Relaxed surfaces of FeC3O3S (P-1)

Miller indices refer to the conventional cell with roughly a = 6.5 Å, b = 7.7 Å, c = 11.4 Å, alpha = 83.9°, beta = 75.7°, gamma = 78.7°. A slab's termination, or an adsorbate's site, needn't be the most stable one. Unless it was free, the lattice is the bulk crystal's, which may come from another functional.

A (001) slab (12 C, 4 Fe, 12 O and 4 S atoms), relaxed in r2SCAN+rVV10:
32
Lattice="6.3317 0 0 1.477 7.3692 0 0 0 23.238" pbc="T T F"
O 1.235 2.63 7.09
S 2.919 5.896 7.068
C 1.343 1.644 7.664
S 4.748 6.496 7.695
O 4.705 2.491 8.356
Fe 1.523 0.157 8.607
C 4.302 3.529 8.624
Fe 3.63 5.109 9.035
C 6.25 0.035 9.306
C 2.112 4.539 9.713
O 6.681 7.293 9.762
C 2.225 0.9 10.036
O 1.108 4.155 10.111
C 4.433 5.356 10.591
O 2.662 1.408 10.966
O 5.779 2.262 11.638
O 4.944 5.523 11.6
O 1.729 6.378 12.272
C 6.29 2.43 12.647
O 3.283 3.631 13.127
C 2.167 6.885 13.202
O 4.042 0.493 13.476
C 2.279 3.247 13.525
C 2.997 0.381 13.932
Fe 0.761 2.677 14.203
Fe 1.391 0.259 14.631
C 6.422 4.256 14.614
O 6.019 5.295 14.882
S 5.975 1.289 15.543
C 3.049 6.142 15.574
O 3.157 5.156 16.148
S 1.473 1.889 16.171

A (001) slab with H added as an adsorbate (12 C, 4 Fe, 1 H, 12 O and 4 S atoms, net moment 1 μB), relaxed in r2SCAN+rVV10 with the first 19 atoms held:
33
Lattice="6.3317 0 0 1.477 7.3692 0 0 0 23.238" pbc="T T F"
O 1.235 2.63 5.84
S 2.919 5.896 5.818
C 1.343 1.644 6.414
S 4.748 6.496 6.445
O 4.705 2.491 7.106
Fe 1.523 0.157 7.357
C 4.302 3.529 7.374
Fe 3.63 5.109 7.785
C 6.25 0.035 8.056
C 2.112 4.539 8.463
O 6.681 7.293 8.512
C 2.225 0.9 8.786
O 1.108 4.155 8.861
C 4.433 5.356 9.341
O 2.662 1.408 9.716
O 4.944 5.523 10.35
O 5.779 2.262 10.388
O 1.729 6.378 11.022
C 6.29 2.43 11.397
O 3.252 3.694 11.666
O 4.003 0.306 11.951
C 2.165 6.855 11.968
C 2.275 3.306 12.119
C 3.012 0.245 12.515
Fe 0.836 2.67 12.926
Fe 1.45 0.271 13.351
C 6.46 4.209 13.43
O 6.011 5.215 13.743
S 5.908 1.214 13.986
H 3.464 2.239 14.179
C 3.069 6.213 14.391
S 2.201 2.005 14.614
O 3.142 5.266 15.03

A (001) slab with H added as an adsorbate (12 C, 4 Fe, 1 H, 12 O and 4 S atoms, net moment 1 μB), relaxed in r2SCAN+rVV10 with the first 19 atoms held:
33
Lattice="6.3317 0 0 1.477 7.3692 0 0 0 23.238" pbc="T T F"
O 1.235 2.63 5.84
S 2.919 5.896 5.818
C 1.343 1.644 6.414
S 4.748 6.496 6.445
O 4.705 2.491 7.106
Fe 1.523 0.157 7.357
C 4.302 3.529 7.374
Fe 3.63 5.109 7.785
C 6.25 0.035 8.056
C 2.112 4.539 8.463
O 6.681 7.293 8.512
C 2.225 0.9 8.786
O 1.108 4.155 8.861
C 4.433 5.356 9.341
O 2.662 1.408 9.716
O 4.944 5.523 10.35
O 5.779 2.262 10.388
O 1.729 6.378 11.022
C 6.29 2.43 11.397
O 3.217 3.761 11.634
O 4.035 0.249 11.986
C 2.158 6.868 11.964
C 2.259 3.356 12.113
C 3.034 0.21 12.534
Fe 0.858 2.683 12.931
Fe 1.476 0.286 13.353
C 6.499 4.212 13.476
O 6.062 5.209 13.832
S 5.856 1.219 14.076
S 2.314 2.007 14.425
C 3.111 6.255 14.422
O 3.193 5.342 15.106
H 6.189 1.56 15.336

A (001) slab with H added as an adsorbate (12 C, 4 Fe, 1 H, 12 O and 4 S atoms, net moment 1 μB), relaxed in r2SCAN+rVV10 with the first 19 atoms held:
33
Lattice="6.3317 0 0 1.477 7.3692 0 0 0 23.238" pbc="T T F"
O 1.235 2.63 5.84
S 2.919 5.896 5.818
C 1.343 1.644 6.414
S 4.748 6.496 6.445
O 4.705 2.491 7.106
Fe 1.523 0.157 7.357
C 4.302 3.529 7.374
Fe 3.63 5.109 7.785
C 6.25 0.035 8.056
C 2.112 4.539 8.463
O 6.681 7.293 8.512
C 2.225 0.9 8.786
O 1.108 4.155 8.861
C 4.433 5.356 9.341
O 2.662 1.408 9.716
O 4.944 5.523 10.35
O 5.779 2.262 10.388
O 1.729 6.378 11.022
C 6.29 2.43 11.397
O 3.845 0.454 12.041
C 2.137 6.86 11.979
O 3.268 3.599 12.085
C 2.249 3.211 12.437
C 2.943 0.358 12.792
Fe 0.677 2.643 12.996
C 6.292 4.212 13.353
Fe 1.278 0.198 13.476
O 5.838 5.232 13.61
H 3.09 0.267 13.961
S 5.698 1.275 14.174
C 2.713 6.042 14.419
O 2.702 5.058 15.005
S 1.099 1.892 15.053

A (001) slab with H added as an adsorbate (12 C, 4 Fe, 1 H, 12 O and 4 S atoms, net moment 1 μB), relaxed in r2SCAN+rVV10 with the first 19 atoms held:
33
Lattice="6.3317 0 0 1.477 7.3692 0 0 0 23.238" pbc="T T F"
O 1.235 2.63 5.84
S 2.919 5.896 5.818
C 1.343 1.644 6.414
S 4.748 6.496 6.445
O 4.705 2.491 7.106
Fe 1.523 0.157 7.357
C 4.302 3.529 7.374
Fe 3.63 5.109 7.785
C 6.25 0.035 8.056
C 2.112 4.539 8.463
O 6.681 7.293 8.512
C 2.225 0.9 8.786
O 1.108 4.155 8.861
C 4.433 5.356 9.341
O 2.662 1.408 9.716
O 4.944 5.523 10.35
O 5.779 2.262 10.388
O 1.729 6.378 11.022
C 6.29 2.43 11.397
O 3.211 3.645 11.9
C 2.274 6.795 11.936
O 4.168 0.493 12.109
C 2.216 3.242 12.313
C 3.156 0.311 12.61
Fe 0.75 2.594 12.973
Fe 1.576 0.113 13.363
C 6.349 4.209 13.413
O 6.483 5.39 13.376
H 5.45 3.745 13.932
S 6.109 0.999 14.307
C 3.341 5.969 14.252
O 3.495 4.971 14.796
S 1.555 1.79 14.896

A (001) slab with H added as an adsorbate (12 C, 4 Fe, 1 H, 12 O and 4 S atoms, net moment 1 μB), relaxed in r2SCAN+rVV10 with the first 19 atoms held:
33
Lattice="6.3317 0 0 1.477 7.3692 0 0 0 23.238" pbc="T T F"
O 1.235 2.63 5.84
S 2.919 5.896 5.818
C 1.343 1.644 6.414
S 4.748 6.496 6.445
O 4.705 2.491 7.106
Fe 1.523 0.157 7.357
C 4.302 3.529 7.374
Fe 3.63 5.109 7.785
C 6.25 0.035 8.056
C 2.112 4.539 8.463
O 6.681 7.293 8.512
C 2.225 0.9 8.786
O 1.108 4.155 8.861
C 4.433 5.356 9.341
O 2.662 1.408 9.716
O 4.944 5.523 10.35
O 5.779 2.262 10.388
O 1.729 6.378 11.022
C 6.29 2.43 11.397
O 3.263 3.527 11.634
C 2.145 6.804 12.004
C 2.3 3.188 12.147
O 3.988 0.403 12.292
C 2.952 0.25 12.762
Fe 0.803 2.674 12.929
C 6.575 4.304 13.372
Fe 1.357 0.141 13.453
O 6.296 5.366 13.697
S 5.972 1.335 14.299
O 3.532 4.813 14.268
C 3.08 5.913 14.308
S 1.509 1.867 14.908
H 2.48 6.26 15.214

A (001) slab (12 C, 4 Fe, 12 O and 4 S atoms), relaxed in r2SCAN+rVV10 with the first 19 atoms held:
32
Lattice="6.3317 0 0 1.477 7.3692 0 0 0 23.238" pbc="T T F"
O 1.235 2.63 5.84
S 2.919 5.896 5.818
C 1.343 1.644 6.414
S 4.748 6.496 6.445
O 4.705 2.491 7.106
Fe 1.523 0.157 7.357
C 4.302 3.529 7.374
Fe 3.63 5.109 7.785
C 6.25 0.035 8.056
C 2.112 4.539 8.463
O 6.681 7.293 8.512
C 2.225 0.9 8.786
O 1.108 4.155 8.861
C 4.433 5.356 9.341
O 2.662 1.408 9.716
O 4.944 5.523 10.35
O 5.779 2.262 10.388
O 1.729 6.378 11.022
C 6.29 2.43 11.397
O 3.191 3.828 11.559
O 4.095 0.145 11.883
C 2.208 6.79 11.977
C 2.27 3.396 12.084
C 3.135 0.101 12.494
Fe 0.884 2.652 12.913
Fe 1.559 0.213 13.337
C 6.436 4.121 13.473
S 6.004 1.121 13.865
O 5.965 5.091 13.857
S 2.575 1.983 14.13
C 3.126 6.192 14.413
O 3.154 5.301 15.127

A (001) slab (12 C, 4 Fe, 12 O and 4 S atoms), relaxed in HSE06+D4 with the first 19 atoms held:
32
Lattice="6.3317 0 0 1.477 7.3692 0 0 0 23.238" pbc="T T F"
O 1.235 2.63 5.84
S 2.919 5.896 5.818
C 1.343 1.644 6.414
S 4.748 6.496 6.445
O 4.705 2.491 7.106
Fe 1.523 0.157 7.357
C 4.302 3.529 7.374
Fe 3.63 5.109 7.785
C 6.25 0.035 8.056
C 2.112 4.539 8.463
O 6.681 7.293 8.512
C 2.225 0.9 8.786
O 1.108 4.155 8.861
C 4.433 5.356 9.341
O 2.662 1.408 9.716
O 4.944 5.523 10.35
O 5.779 2.262 10.388
O 1.729 6.378 11.022
C 6.29 2.43 11.397
O 3.273 3.621 11.952
C 2.133 6.885 11.957
O 3.986 0.463 12.264
C 2.269 3.237 12.321
C 2.944 0.372 12.71
Fe 0.737 2.664 12.968
Fe 1.332 0.269 13.398
C 6.378 4.228 13.404
O 5.952 5.237 13.706
S 5.926 1.303 14.301
C 2.972 6.176 14.382
S 1.422 1.884 14.937
O 3.069 5.228 15.002

A (001) slab with H added as an adsorbate (12 C, 4 Fe, 1 H, 12 O and 4 S atoms, net moment 1 μB), relaxed in HSE06+D4 with the first 19 atoms held:
33
Lattice="6.3317 0 0 1.477 7.3692 0 0 0 23.238" pbc="T T F"
O 1.235 2.63 5.84
S 2.919 5.896 5.818
C 1.343 1.644 6.414
S 4.748 6.496 6.445
O 4.705 2.491 7.106
Fe 1.523 0.157 7.357
C 4.302 3.529 7.374
Fe 3.63 5.109 7.785
C 6.25 0.035 8.056
C 2.112 4.539 8.463
O 6.681 7.293 8.512
C 2.225 0.9 8.786
O 1.108 4.155 8.861
C 4.433 5.356 9.341
O 2.662 1.408 9.716
O 4.944 5.523 10.35
O 5.779 2.262 10.388
O 1.729 6.378 11.022
C 6.29 2.43 11.397
O 3.26 3.679 11.752
O 3.934 0.253 11.99
C 2.127 6.839 11.982
C 2.279 3.288 12.174
C 2.953 0.215 12.554
Fe 0.818 2.651 12.943
Fe 1.385 0.263 13.382
C 6.421 4.172 13.476
O 5.944 5.138 13.833
S 5.846 1.221 13.959
H 3.407 2.174 14.262
C 2.991 6.234 14.466
S 2.128 1.973 14.656
O 3.053 5.336 15.156

A (001) slab with H added as an adsorbate (12 C, 4 Fe, 1 H, 12 O and 4 S atoms, net moment 1 μB), relaxed in HSE06+D4 with the first 19 atoms held:
33
Lattice="6.3317 0 0 1.477 7.3692 0 0 0 23.238" pbc="T T F"
O 1.235 2.63 5.84
S 2.919 5.896 5.818
C 1.343 1.644 6.414
S 4.748 6.496 6.445
O 4.705 2.491 7.106
Fe 1.523 0.157 7.357
C 4.302 3.529 7.374
Fe 3.63 5.109 7.785
C 6.25 0.035 8.056
C 2.112 4.539 8.463
O 6.681 7.293 8.512
C 2.225 0.9 8.786
O 1.108 4.155 8.861
C 4.433 5.356 9.341
O 2.662 1.408 9.716
O 4.944 5.523 10.35
O 5.779 2.262 10.388
O 1.729 6.378 11.022
C 6.29 2.43 11.397
O 3.214 3.781 11.738
O 3.991 0.175 12.043
C 2.129 6.86 11.97
C 2.251 3.369 12.178
C 2.997 0.164 12.586
Fe 0.831 2.669 12.948
Fe 1.423 0.282 13.378
C 6.434 4.168 13.527
O 5.974 5.125 13.931
S 5.818 1.224 14.071
S 2.283 1.993 14.429
C 3.019 6.28 14.492
O 3.078 5.414 15.223
H 6.142 1.564 15.33
